Relaxed structures from a DFT study of SiH(NMe2)3 adsorbed on bare Ti(0001)

They can include metastable forms and reference structures, such as a clean host or a free molecule. Learned potentials proposed many of the starting structures, and made any amorphous part.

A slab (C6H19N3SiTi64, net moment 3.4 μB), relaxed in r2SCAN+rVV10 with the first 32 atoms held:
93
Lattice="11.7103 0 0 -5.8552 10.1414 0 0 0 28" pbc="T T F"
Ti 0 1.69 5
Ti 2.928 1.69 5
Ti 5.855 1.69 5
Ti 8.783 1.69 5
Ti -1.464 4.226 5
Ti 1.464 4.226 5
Ti 4.391 4.226 5
Ti 7.319 4.226 5
Ti -2.928 6.761 5
Ti 0 6.761 5
Ti 2.928 6.761 5
Ti 5.855 6.761 5
Ti -4.391 9.296 5
Ti -1.464 9.296 5
Ti 1.464 9.296 5
Ti 4.391 9.296 5
Ti 1.464 0.845 7.313
Ti 4.391 0.845 7.313
Ti 7.319 0.845 7.313
Ti 10.246 0.845 7.313
Ti 0 3.381 7.313
Ti 2.928 3.381 7.313
Ti 5.855 3.381 7.313
Ti 8.783 3.381 7.313
Ti -1.464 5.916 7.313
Ti 1.464 5.916 7.313
Ti 4.391 5.916 7.313
Ti 7.319 5.916 7.313
Ti -2.928 8.451 7.313
Ti 0 8.451 7.313
Ti 2.928 8.451 7.313
Ti 5.855 8.451 7.313
Ti 5.845 1.683 9.741
Ti -1.498 4.233 9.748
Ti 5.89 6.741 9.734
Ti 2.919 6.813 9.741
Ti -1.46 9.281 9.674
Ti 4.341 9.283 9.741
Ti 0.02 1.606 9.753
Ti 2.844 1.741 9.806
Ti 8.8 1.72 9.769
Ti 4.352 4.164 9.784
Ti 7.296 4.223 9.788
Ti 1.542 4.256 9.762
Ti -0.01 6.737 9.766
Ti -2.946 6.786 9.778
Ti 1.473 9.289 9.758
Ti -4.337 9.371 9.795
Ti 0.026 3.362 11.831
Ti 4.316 0.824 11.941
Ti 7.318 0.847 11.934
Ti 10.25 0.825 11.936
Ti 1.49 5.944 11.936
Ti 4.381 5.912 11.876
Ti -0.032 8.488 11.94
Ti 5.868 8.466 11.87
Ti 5.83 3.344 11.971
Ti 8.773 3.385 11.986
Ti -1.465 5.906 11.962
Ti 7.325 5.92 11.976
Ti -2.866 8.489 11.979
Ti 2.911 8.458 11.998
Ti 2.962 3.355 12.239
Ti 1.466 0.857 12.275
H -1.434 9.335 13.004
Si 3.145 1.642 14.286
N 1.523 0.782 14.534
N 2.948 3.463 14.5
H 5.807 0.52 14.557
H 0.874 3.922 14.57
H -0.011 2.246 14.69
H -3.211 9.12 14.708
H 5.06 3.531 14.765
H 4.236 5.102 14.84
H -4.977 8.93 14.81
H 1.951 5.242 14.996
H 11.216 0.605 15.078
C 4.161 4.043 15.113
C 1.798 4.16 15.093
C -4.131 9.568 15.088
C 0.319 1.332 15.177
C 5.46 0.617 15.589
N 4.107 1.118 15.623
H 6.152 1.293 16.115
H -0.323 9.768 16.061
H 0.476 1.524 16.247
H 1.682 3.927 16.161
H 4.12 3.964 16.208
H -4.063 9.601 16.183
C 3.625 1.302 16.976
H 2.616 1.72 16.98
H 3.598 0.351 17.526
H 4.273 1.987 17.543

A slab (C6H19N3SiTi64, net moment 0.8 μB), relaxed in r2SCAN+rVV10 with the first 32 atoms held:
93
Lattice="11.7103 0 0 -5.8552 10.1414 0 0 0 28" pbc="T T F"
Ti 0 1.69 5
Ti 2.928 1.69 5
Ti 5.855 1.69 5
Ti 8.783 1.69 5
Ti -1.464 4.226 5
Ti 1.464 4.226 5
Ti 4.391 4.226 5
Ti 7.319 4.226 5
Ti -2.928 6.761 5
Ti 0 6.761 5
Ti 2.928 6.761 5
Ti 5.855 6.761 5
Ti -4.391 9.296 5
Ti -1.464 9.296 5
Ti 1.464 9.296 5
Ti 4.391 9.296 5
Ti 1.464 0.845 7.313
Ti 4.391 0.845 7.313
Ti 7.319 0.845 7.313
Ti 10.246 0.845 7.313
Ti 0 3.381 7.313
Ti 2.928 3.381 7.313
Ti 5.855 3.381 7.313
Ti 8.783 3.381 7.313
Ti -1.464 5.916 7.313
Ti 1.464 5.916 7.313
Ti 4.391 5.916 7.313
Ti 7.319 5.916 7.313
Ti -2.928 8.451 7.313
Ti 0 8.451 7.313
Ti 2.928 8.451 7.313
Ti 5.855 8.451 7.313
Ti 0.006 1.693 9.781
Ti 2.91 1.686 9.758
Ti 5.883 1.718 9.757
Ti 8.782 1.661 9.773
Ti -1.449 4.206 9.756
Ti 1.444 4.244 9.775
Ti 4.404 4.215 9.77
Ti 7.317 4.239 9.775
Ti 2.935 6.728 9.758
Ti -2.957 6.754 9.75
Ti 0.035 6.809 9.783
Ti 5.856 6.763 9.776
Ti -1.429 9.245 9.774
Ti -4.378 9.312 9.773
Ti 1.409 9.304 9.779
Ti 4.405 9.305 9.757
Ti 4.4 0.84 11.905
Ti -1.459 5.922 11.906
Ti -2.922 8.448 11.949
Ti 2.919 8.453 11.908
Ti 1.464 0.847 11.986
Ti 7.317 0.842 11.979
Ti 10.251 0.847 11.976
Ti 0.002 3.38 11.98
Ti 2.924 3.386 11.951
Ti 5.857 3.386 11.983
Ti 8.781 3.376 11.952
Ti 1.46 5.921 11.99
Ti 4.397 5.915 11.97
Ti 7.319 5.918 11.987
Ti 5.858 8.456 11.966
Ti 0.005 8.449 12.116
H -0.329 8.52 14.055
H 1.052 5.383 14.502
H 7.973 0.768 14.597
H 2.158 6.747 14.823
H -2.61 7.996 14.852
H 6.246 0.915 15.012
C 1.44 6.066 15.29
C 7.226 0.631 15.405
H -3.237 9.576 15.355
Si 0.028 8.414 15.544
H -1.099 5.271 15.722
C -2.706 8.68 15.704
H 3.416 8.962 15.663
N 0.368 6.787 15.938
N 1.359 9.411 15.894
H 1.987 5.434 16.002
H 7.49 1.338 16.203
N -1.402 9.008 16.244
H -3.338 8.179 16.45
C 2.633 8.984 16.436
C -0.638 5.901 16.498
H 2.545 7.991 16.873
H -1.42 6.48 16.988
H 3.902 0.701 17.119
H -0.184 5.237 17.242
H 2.959 9.676 17.221
C -1.449 9.903 17.38
H -0.438 10.138 17.715
H -1.994 9.454 18.221

A slab (C6H19N3SiTi64, net moment 3.4 μB), relaxed in r2SCAN+rVV10 with the first 32 atoms held:
93
Lattice="11.7103 0 0 -5.8552 10.1414 0 0 0 28" pbc="T T F"
Ti 0 1.69 5
Ti 2.928 1.69 5
Ti 5.855 1.69 5
Ti 8.783 1.69 5
Ti -1.464 4.226 5
Ti 1.464 4.226 5
Ti 4.391 4.226 5
Ti 7.319 4.226 5
Ti -2.928 6.761 5
Ti 0 6.761 5
Ti 2.928 6.761 5
Ti 5.855 6.761 5
Ti -4.391 9.296 5
Ti -1.464 9.296 5
Ti 1.464 9.296 5
Ti 4.391 9.296 5
Ti 1.464 0.845 7.313
Ti 4.391 0.845 7.313
Ti 7.319 0.845 7.313
Ti 10.246 0.845 7.313
Ti 0 3.381 7.313
Ti 2.928 3.381 7.313
Ti 5.855 3.381 7.313
Ti 8.783 3.381 7.313
Ti -1.464 5.916 7.313
Ti 1.464 5.916 7.313
Ti 4.391 5.916 7.313
Ti 7.319 5.916 7.313
Ti -2.928 8.451 7.313
Ti 0 8.451 7.313
Ti 2.928 8.451 7.313
Ti 5.855 8.451 7.313
Ti 0.034 1.673 9.734
Ti 8.771 1.743 9.74
Ti -1.514 4.213 9.741
Ti 4.395 4.21 9.673
Ti 5.846 6.755 9.741
Ti -1.5 9.303 9.747
Ti 2.908 1.714 9.777
Ti 5.844 1.666 9.766
Ti 7.326 4.219 9.758
Ti 1.519 4.301 9.794
Ti 0.02 6.677 9.753
Ti -2.912 6.789 9.768
Ti 2.844 6.812 9.807
Ti 4.35 9.234 9.785
Ti -4.417 9.295 9.787
Ti 1.541 9.328 9.762
Ti 0.024 8.435 11.832
Ti 10.234 0.844 11.874
Ti 7.344 0.873 11.937
Ti 0.013 3.399 11.872
Ti 5.822 3.417 11.94
Ti -1.462 5.898 11.935
Ti 4.314 5.892 11.94
Ti 7.317 5.918 11.936
Ti 1.468 0.85 11.976
Ti 4.388 0.836 11.963
Ti 2.988 3.418 11.978
Ti 8.765 3.388 11.998
Ti 5.828 8.415 11.971
Ti -2.941 8.456 11.983
Ti 2.959 8.426 12.242
Ti 1.466 5.928 12.276
H 4.419 4.265 13.003
Si 3.148 6.71 14.286
N 1.522 5.857 14.535
N 2.959 8.532 14.503
H 5.804 5.575 14.56
H 0.888 8.997 14.588
H 2.636 4.049 14.71
H -0.009 7.325 14.685
H 10.113 0.022 14.839
H 0.867 3.866 14.806
H 5.072 8.588 14.758
H 7.826 0.171 15.008
C 1.716 4.5 15.088
H -0.495 5.685 15.077
C 4.178 9.105 15.111
C 1.815 9.232 15.105
C 0.319 6.411 15.175
C 5.458 5.676 15.591
N 4.104 6.176 15.623
H 5.528 4.686 16.067
H 6.149 6.353 16.117
H 1.781 4.532 16.183
H 0.476 6.606 16.245
H 1.706 8.997 16.174
H 4.143 9.025 16.205
C 3.619 6.355 16.976
H 2.605 6.762 16.978
H 3.599 5.402 17.525
H 4.258 7.045 17.546

A slab (C6H19N3SiTi64, net moment 0.9 μB), relaxed in r2SCAN+rVV10 with the first 32 atoms held:
93
Lattice="11.7103 0 0 -5.8552 10.1414 0 0 0 28" pbc="T T F"
Ti 0 1.69 5
Ti 2.928 1.69 5
Ti 5.855 1.69 5
Ti 8.783 1.69 5
Ti -1.464 4.226 5
Ti 1.464 4.226 5
Ti 4.391 4.226 5
Ti 7.319 4.226 5
Ti -2.928 6.761 5
Ti 0 6.761 5
Ti 2.928 6.761 5
Ti 5.855 6.761 5
Ti -4.391 9.296 5
Ti -1.464 9.296 5
Ti 1.464 9.296 5
Ti 4.391 9.296 5
Ti 1.464 0.845 7.313
Ti 4.391 0.845 7.313
Ti 7.319 0.845 7.313
Ti 10.246 0.845 7.313
Ti 0 3.381 7.313
Ti 2.928 3.381 7.313
Ti 5.855 3.381 7.313
Ti 8.783 3.381 7.313
Ti -1.464 5.916 7.313
Ti 1.464 5.916 7.313
Ti 4.391 5.916 7.313
Ti 7.319 5.916 7.313
Ti -2.928 8.451 7.313
Ti 0 8.451 7.313
Ti 2.928 8.451 7.313
Ti 5.855 8.451 7.313
Ti -1.488 4.274 9.709
Ti 1.508 4.269 9.712
Ti 2.952 6.766 9.747
Ti 5.862 6.755 9.742
Ti -1.433 9.254 9.728
Ti 1.436 9.264 9.731
Ti 0.002 1.584 9.84
Ti 2.812 1.684 9.79
Ti 5.87 1.718 9.751
Ti 8.901 1.678 9.795
Ti 4.409 4.164 9.772
Ti 7.296 4.186 9.775
Ti -2.952 6.755 9.757
Ti 0.001 6.764 9.775
Ti -4.347 9.355 9.788
Ti 4.358 9.356 9.791
Ti 0.001 3.38 11.806
Ti 4.357 0.835 11.86
Ti 7.366 0.835 11.884
Ti 2.892 3.368 11.934
Ti 8.817 3.378 11.919
Ti 4.386 5.881 11.922
Ti 7.318 5.892 11.95
Ti -2.917 8.45 11.926
Ti 5.857 8.437 11.899
Ti 2.917 8.453 11.92
Ti 5.855 3.365 12.018
Ti -1.467 5.935 11.961
Ti 1.471 5.933 11.955
Ti 0.003 8.463 11.987
Ti 1.425 0.813 12.311
Ti 10.292 0.815 12.321
H 5.01 8.121 14.273
H 2.881 2.64 14.597
H 9.035 2.747 14.604
H 3.588 0.455 14.715
N 1.547 1.003 14.658
N 10.243 1.015 14.697
H -0.943 3.09 14.666
H 1.177 3.109 14.674
H 8.171 0.649 14.835
H 6.44 7.272 14.893
H -3.389 9.233 14.879
C 1.91 2.392 15.044
H 3.308 9.332 14.961
C 9.985 2.438 15.055
C 2.644 0.13 15.161
C 9.097 0.238 15.248
C 5.543 7.834 15.191
Si 0.042 0.482 15.494
H 4.883 7.154 15.745
N 5.864 8.998 15.988
H 2 2.491 16.134
H 9.909 2.565 16.143
H 2.737 0.199 16.256
H 9.06 0.309 16.343
H 0.099 1.236 16.778
H -4.296 8.086 17.11
C 6.467 8.624 17.258
H 5.791 7.963 17.812
H -5.047 9.503 17.872

A slab (C6H19N3SiTi64, net moment 0.7 μB), relaxed in r2SCAN+rVV10 with the first 32 atoms held:
93
Lattice="11.7103 0 0 -5.8552 10.1414 0 0 0 28" pbc="T T F"
Ti 0 1.69 5
Ti 2.928 1.69 5
Ti 5.855 1.69 5
Ti 8.783 1.69 5
Ti -1.464 4.226 5
Ti 1.464 4.226 5
Ti 4.391 4.226 5
Ti 7.319 4.226 5
Ti -2.928 6.761 5
Ti 0 6.761 5
Ti 2.928 6.761 5
Ti 5.855 6.761 5
Ti -4.391 9.296 5
Ti -1.464 9.296 5
Ti 1.464 9.296 5
Ti 4.391 9.296 5
Ti 1.464 0.845 7.313
Ti 4.391 0.845 7.313
Ti 7.319 0.845 7.313
Ti 10.246 0.845 7.313
Ti 0 3.381 7.313
Ti 2.928 3.381 7.313
Ti 5.855 3.381 7.313
Ti 8.783 3.381 7.313
Ti -1.464 5.916 7.313
Ti 1.464 5.916 7.313
Ti 4.391 5.916 7.313
Ti 7.319 5.916 7.313
Ti -2.928 8.451 7.313
Ti 0 8.451 7.313
Ti 2.928 8.451 7.313
Ti 5.855 8.451 7.313
Ti 0.041 1.649 9.784
Ti 2.883 1.672 9.78
Ti 5.861 1.704 9.761
Ti 8.797 1.704 9.771
Ti -1.475 4.217 9.764
Ti 1.476 4.25 9.755
Ti 4.399 4.203 9.765
Ti 7.32 4.226 9.785
Ti 5.874 6.75 9.762
Ti -2.944 6.762 9.771
Ti 0.006 6.756 9.776
Ti 2.927 6.766 9.773
Ti -1.439 9.272 9.756
Ti 1.464 9.289 9.778
Ti 4.364 9.287 9.751
Ti -4.374 9.35 9.784
Ti 4.387 0.842 11.925
Ti 0.001 3.374 11.928
Ti 2.922 3.371 11.949
Ti 5.859 8.462 11.917
Ti 7.32 0.846 11.959
Ti 10.253 0.841 11.95
Ti 5.854 3.38 11.979
Ti 8.78 3.382 11.987
Ti -1.467 5.916 11.961
Ti 1.467 5.918 11.977
Ti 4.39 5.908 11.952
Ti 7.319 5.915 11.987
Ti 0.004 8.447 11.986
Ti 2.929 8.447 11.984
Ti -2.927 8.458 11.953
Ti 1.472 0.858 12.124
H 1.33 0.602 14.116
H 10.851 0.288 14.677
H -3.749 8.68 14.681
H 4.392 3.37 14.82
H 2.354 4.609 14.783
H 9.828 1.558 15.373
H -2.17 8.401 15.436
Si 1.678 1.22 15.462
H 4.448 1.752 15.538
H 0.875 3.927 15.475
C 10.634 0.846 15.595
N 2.56 2.676 15.601
C 4.01 2.744 15.642
C 1.954 3.995 15.605
C -3.193 8.756 15.622
N 0.109 1.528 16.071
N -3.194 10.119 16.109
H 10.253 0.125 16.332
H -3.664 8.065 16.336
H 2.167 4.527 16.543
H 4.359 3.19 16.584
H -0.868 3 17.222
C -0.112 2.211 17.331
H -1.477 9.971 17.326
C 3.319 0.111 17.394
H 3.267 1.141 17.748
H 0.809 2.675 17.685
H -0.465 1.517 18.106
H -3.003 9.608 18.152

A slab (C6H19N3SiTi64, net moment 4.9 μB), relaxed in r2SCAN+rVV10 with the first 32 atoms held:
93
Lattice="11.7103 0 0 -5.8552 10.1414 0 0 0 28" pbc="T T F"
Ti 0 1.69 5
Ti 2.928 1.69 5
Ti 5.855 1.69 5
Ti 8.783 1.69 5
Ti -1.464 4.226 5
Ti 1.464 4.226 5
Ti 4.391 4.226 5
Ti 7.319 4.226 5
Ti -2.928 6.761 5
Ti 0 6.761 5
Ti 2.928 6.761 5
Ti 5.855 6.761 5
Ti -4.391 9.296 5
Ti -1.464 9.296 5
Ti 1.464 9.296 5
Ti 4.391 9.296 5
Ti 1.464 0.845 7.313
Ti 4.391 0.845 7.313
Ti 7.319 0.845 7.313
Ti 10.246 0.845 7.313
Ti 0 3.381 7.313
Ti 2.928 3.381 7.313
Ti 5.855 3.381 7.313
Ti 8.783 3.381 7.313
Ti -1.464 5.916 7.313
Ti 1.464 5.916 7.313
Ti 4.391 5.916 7.313
Ti 7.319 5.916 7.313
Ti -2.928 8.451 7.313
Ti 0 8.451 7.313
Ti 2.928 8.451 7.313
Ti 5.855 8.451 7.313
Ti 8.771 1.69 9.744
Ti 4.411 4.216 9.711
Ti 2.953 6.735 9.735
Ti 5.87 6.735 9.733
Ti 0.035 6.813 9.727
Ti -1.435 9.251 9.73
Ti 4.38 9.276 9.704
Ti 2.896 1.623 9.777
Ti 5.873 1.692 9.76
Ti -1.432 4.154 9.799
Ti 7.363 4.244 9.754
Ti 1.38 4.252 9.811
Ti -2.981 6.789 9.75
Ti 1.448 9.299 9.774
Ti -4.42 9.399 9.803
Ti 0.077 1.753 9.857
Ti -1.442 5.944 11.845
Ti 4.401 0.812 11.894
Ti 2.966 3.358 11.865
Ti 5.87 3.388 11.92
Ti 4.386 5.891 11.922
Ti 1.473 5.989 11.927
Ti 5.86 8.412 11.898
Ti -2.956 8.528 11.932
Ti 2.932 8.461 11.939
Ti 7.379 0.823 11.985
Ti 10.289 0.782 11.965
Ti 8.764 3.361 11.968
Ti 7.314 5.913 11.96
Ti -0.017 8.467 11.992
Ti -0.036 3.437 12.29
Ti 1.384 0.925 12.361
H 5.731 9.956 13.018
H 2.985 10.134 12.999
C 1.855 2.713 13.704
H 1.344 3.689 13.91
H 2.899 2.914 14.027
H 8.831 2.913 14.272
Si -0.521 1.597 14.351
N 1.302 1.589 14.423
H -2.517 4.644 14.602
H 4.288 9.035 14.595
N -0.846 3.335 14.717
C 9.435 3.61 14.878
H 3.109 0.829 15.187
H -0.064 5.201 15.327
C 2.088 1.028 15.525
C 4.285 9.415 15.616
N 10.67 0.62 15.671
C -0.114 4.166 15.685
H 1.635 0.088 15.836
H 0.902 3.804 15.835
H 9.111 3.442 15.915
H 3.252 9.374 15.987
H 4.893 8.735 16.229
H 2.123 1.711 16.383
H -0.619 4.172 16.658
C 10.758 1.101 17.037
H -0.504 2.092 17.08
H 9.767 1.155 17.509
H 11.377 0.43 17.649

A slab (C6H19N3SiTi64, net moment 10.2 μB), relaxed in rev-vdW-DF2 with the first 32 atoms held:
93
Lattice="11.6682 0 0 -5.8341 10.1049 0 0 0 27.8992" pbc="T T F"
Ti 0 1.684 4.982
Ti 2.917 1.684 4.982
Ti 5.834 1.684 4.982
Ti 8.751 1.684 4.982
Ti -1.459 4.211 4.982
Ti 1.459 4.211 4.982
Ti 4.375 4.211 4.982
Ti 7.293 4.211 4.982
Ti -2.917 6.737 4.982
Ti 0 6.737 4.982
Ti 2.917 6.737 4.982
Ti 5.834 6.737 4.982
Ti -4.375 9.262 4.982
Ti -1.459 9.262 4.982
Ti 1.459 9.262 4.982
Ti 4.375 9.262 4.982
Ti 1.459 0.842 7.287
Ti 4.375 0.842 7.287
Ti 7.293 0.842 7.287
Ti 10.209 0.842 7.287
Ti 0 3.369 7.287
Ti 2.918 3.369 7.287
Ti 5.834 3.369 7.287
Ti 8.751 3.369 7.287
Ti -1.459 5.895 7.287
Ti 1.459 5.895 7.287
Ti 4.375 5.895 7.287
Ti 7.293 5.895 7.287
Ti -2.917 8.421 7.287
Ti 0 8.421 7.287
Ti 2.918 8.421 7.287
Ti 5.834 8.421 7.287
Ti 5.841 1.758 9.646
Ti -1.502 4.276 9.639
Ti 1.496 4.276 9.633
Ti -1.423 9.211 9.63
Ti 1.406 9.223 9.63
Ti -0.006 1.538 9.745
Ti 2.758 1.687 9.694
Ti 8.894 1.682 9.704
Ti 4.402 4.144 9.678
Ti 7.244 4.17 9.684
Ti -2.953 6.747 9.684
Ti -0.007 6.743 9.706
Ti 5.833 6.75 9.687
Ti 2.933 6.751 9.681
Ti -4.309 9.328 9.669
Ti 4.305 9.327 9.661
Ti 4.339 0.835 11.695
Ti 7.337 0.833 11.719
Ti 0 3.295 11.698
Ti 2.865 3.337 11.799
Ti 8.796 3.342 11.797
Ti 4.361 5.837 11.806
Ti 7.312 5.849 11.835
Ti -2.917 8.496 11.798
Ti 2.926 8.505 11.785
Ti 5.833 8.539 11.771
Ti 5.838 3.339 11.924
Ti -1.459 5.908 11.861
Ti 1.453 5.9 11.853
Ti 0.004 8.443 11.879
Ti 1.398 0.809 12.372
Ti 10.286 0.796 12.385
H 5.08 7.928 14.252
N 1.554 0.966 14.632
H 2.856 2.648 14.605
H 8.921 2.648 14.622
H 3.618 0.447 14.681
N 10.177 0.929 14.668
H -1.011 3.027 14.7
H 1.13 3.073 14.674
H 8.1 0.498 14.788
H -3.325 9.159 14.826
H 3.306 9.16 14.86
C 1.883 2.365 15.043
H 6.479 7.087 14.971
C 2.672 0.099 15.125
C 9.882 2.343 15.07
C 9.044 0.097 15.189
C 5.568 7.671 15.208
Si 0.041 0.39 15.465
H 4.875 7.013 15.768
N 5.869 8.865 15.978
H 1.958 2.443 16.145
H 2.759 0.159 16.229
H 9.804 2.429 16.171
H 9.01 0.129 16.295
H 0.084 1.156 16.751
H -4.271 7.996 17.182
C 6.435 8.533 17.283
H 5.741 7.878 17.839
H -5.062 9.437 17.883

A slab (C6H19N3SiTi64, net moment 3.3 μB), relaxed in vdW-DF2 with the first 32 atoms held:
93
Lattice="11.8977 0 0 -5.9488 10.3037 0 0 0 28.448" pbc="T T F"
Ti 0 1.717 5.08
Ti 2.975 1.717 5.08
Ti 5.949 1.717 5.08
Ti 8.924 1.717 5.08
Ti -1.487 4.294 5.08
Ti 1.487 4.294 5.08
Ti 4.461 4.294 5.08
Ti 7.436 4.294 5.08
Ti -2.975 6.869 5.08
Ti 0 6.869 5.08
Ti 2.975 6.869 5.08
Ti 5.949 6.869 5.08
Ti -4.461 9.445 5.08
Ti -1.487 9.445 5.08
Ti 1.487 9.445 5.08
Ti 4.461 9.445 5.08
Ti 1.487 0.859 7.43
Ti 4.461 0.859 7.43
Ti 7.436 0.859 7.43
Ti 10.41 0.859 7.43
Ti 0 3.435 7.43
Ti 2.975 3.435 7.43
Ti 5.949 3.435 7.43
Ti 8.924 3.435 7.43
Ti -1.487 6.011 7.43
Ti 1.487 6.011 7.43
Ti 4.461 6.011 7.43
Ti 7.436 6.011 7.43
Ti -2.975 8.586 7.43
Ti 0 8.586 7.43
Ti 2.975 8.586 7.43
Ti 5.949 8.586 7.43
Ti 5.951 1.789 9.841
Ti -1.523 4.348 9.828
Ti 1.515 4.348 9.822
Ti -1.452 9.397 9.818
Ti 1.44 9.404 9.818
Ti -4.395 9.508 9.848
Ti 4.392 9.507 9.842
Ti 2.823 1.712 9.886
Ti 9.063 1.709 9.894
Ti 4.485 4.241 9.865
Ti 7.398 4.256 9.87
Ti -3.008 6.877 9.876
Ti -0.005 6.873 9.892
Ti 2.994 6.877 9.875
Ti 5.949 6.875 9.874
Ti -0.005 1.567 9.952
Ti 4.42 0.846 11.942
Ti 7.481 0.845 11.957
Ti 0 3.362 11.952
Ti 2.923 3.401 12.022
Ti 8.97 3.405 12.025
Ti -2.978 8.672 12.025
Ti 2.986 8.675 12.017
Ti 5.952 8.723 11.982
Ti 5.954 3.421 12.141
Ti -1.486 6.015 12.087
Ti 1.484 6.01 12.081
Ti 4.458 5.963 12.051
Ti 7.45 5.969 12.071
Ti 0.003 8.605 12.101
Ti 1.421 0.837 12.656
Ti 10.487 0.813 12.658
H 5.31 8.133 14.706
H 9.122 2.624 14.977
H 2.804 2.689 14.965
H 8.317 0.438 15.13
H 3.607 0.471 15.052
N 10.398 0.909 15.089
N 1.528 0.972 15.061
H 1.091 3.087 15.12
H -1.067 3.028 15.15
H -3.414 9.378 15.245
H 3.417 9.325 15.254
C 2.693 0.114 15.529
C 10.051 2.342 15.475
C 1.869 2.401 15.451
H 6.659 7.313 15.501
C 9.237 0.053 15.57
C 5.734 7.879 15.679
Si 0.027 0.422 15.955
H 5.024 7.221 16.197
H 1.996 2.489 16.538
N 5.985 9.09 16.479
H 2.819 0.181 16.619
H 9.913 2.43 16.56
H 9.151 0.089 16.664
H 0.055 1.212 17.21
H -4.396 8.244 17.727
C 6.532 8.755 17.811
H 5.843 8.085 18.338
H -5.231 9.651 18.416

A slab (C6H19N3SiTi64, net moment 9.8 μB), relaxed in rev-vdW-DF2 with the first 32 atoms held:
93
Lattice="11.6682 0 0 -5.8341 10.1049 0 0 0 27.8992" pbc="T T F"
Ti 0 1.684 4.982
Ti 2.917 1.684 4.982
Ti 5.834 1.684 4.982
Ti 8.751 1.684 4.982
Ti -1.459 4.211 4.982
Ti 1.459 4.211 4.982
Ti 4.375 4.211 4.982
Ti 7.293 4.211 4.982
Ti -2.917 6.737 4.982
Ti 0 6.737 4.982
Ti 2.917 6.737 4.982
Ti 5.834 6.737 4.982
Ti -4.375 9.262 4.982
Ti -1.459 9.262 4.982
Ti 1.459 9.262 4.982
Ti 4.375 9.262 4.982
Ti 1.459 0.842 7.287
Ti 4.375 0.842 7.287
Ti 7.293 0.842 7.287
Ti 10.209 0.842 7.287
Ti 0 3.369 7.287
Ti 2.918 3.369 7.287
Ti 5.834 3.369 7.287
Ti 8.751 3.369 7.287
Ti -1.459 5.895 7.287
Ti 1.459 5.895 7.287
Ti 4.375 5.895 7.287
Ti 7.293 5.895 7.287
Ti -2.917 8.421 7.287
Ti 0 8.421 7.287
Ti 2.918 8.421 7.287
Ti 5.834 8.421 7.287
Ti 7.302 4.231 9.643
Ti 5.822 6.641 9.63
Ti -3.04 6.733 9.649
Ti -1.41 9.235 9.633
Ti 2.872 1.64 9.659
Ti 0.038 1.718 9.734
Ti 5.85 1.727 9.68
Ti 8.802 1.663 9.693
Ti -1.434 4.18 9.674
Ti 4.343 4.18 9.683
Ti 1.365 4.252 9.669
Ti 2.977 6.722 9.655
Ti 0.01 6.827 9.655
Ti -4.372 9.345 9.693
Ti 1.417 9.255 9.689
Ti 4.351 9.323 9.683
Ti -1.464 5.956 11.723
Ti 5.846 8.362 11.723
Ti 4.309 0.841 11.81
Ti 2.808 3.295 11.805
Ti 5.872 3.413 11.832
Ti 8.732 3.364 11.803
Ti 1.45 5.95 11.79
Ti -2.862 8.433 11.772
Ti 2.911 8.445 11.829
Ti 7.35 0.829 11.854
Ti 4.366 5.865 11.856
Ti 7.272 5.883 11.887
Ti -0.014 8.455 11.924
Ti 10.322 0.855 12.006
Ti -0.051 3.397 12.134
Ti 1.474 0.857 12.233
H 5.83 9.86 12.921
H 2.935 10.103 12.907
C 3.001 1.844 13.616
H 3.153 2.92 13.908
H 3.944 1.338 13.955
N 1.875 1.227 14.316
Si 0.133 1.855 14.256
N 0.05 3.669 14.437
H 9.598 3.491 14.637
H 2.103 4.21 14.691
H -1.436 5.161 14.713
H 4.018 9.854 14.695
H 0.947 5.554 14.784
H -2.831 9.613 14.828
C -1.244 4.114 15.008
C 1.109 4.492 15.051
C 2.242 0.168 15.277
H -4.473 9.666 15.518
C 10.139 0.061 15.707
N -0.595 1.17 15.665
H -1.226 4.053 16.113
H 9.214 0.339 16.249
H 2.648 0.61 16.205
H 1.089 4.413 16.155
H 4.746 9.287 16.221
H 0.583 2.387 16.934
C -0.172 1.59 16.991
H 0.274 0.747 17.556
H -1.027 1.969 17.585
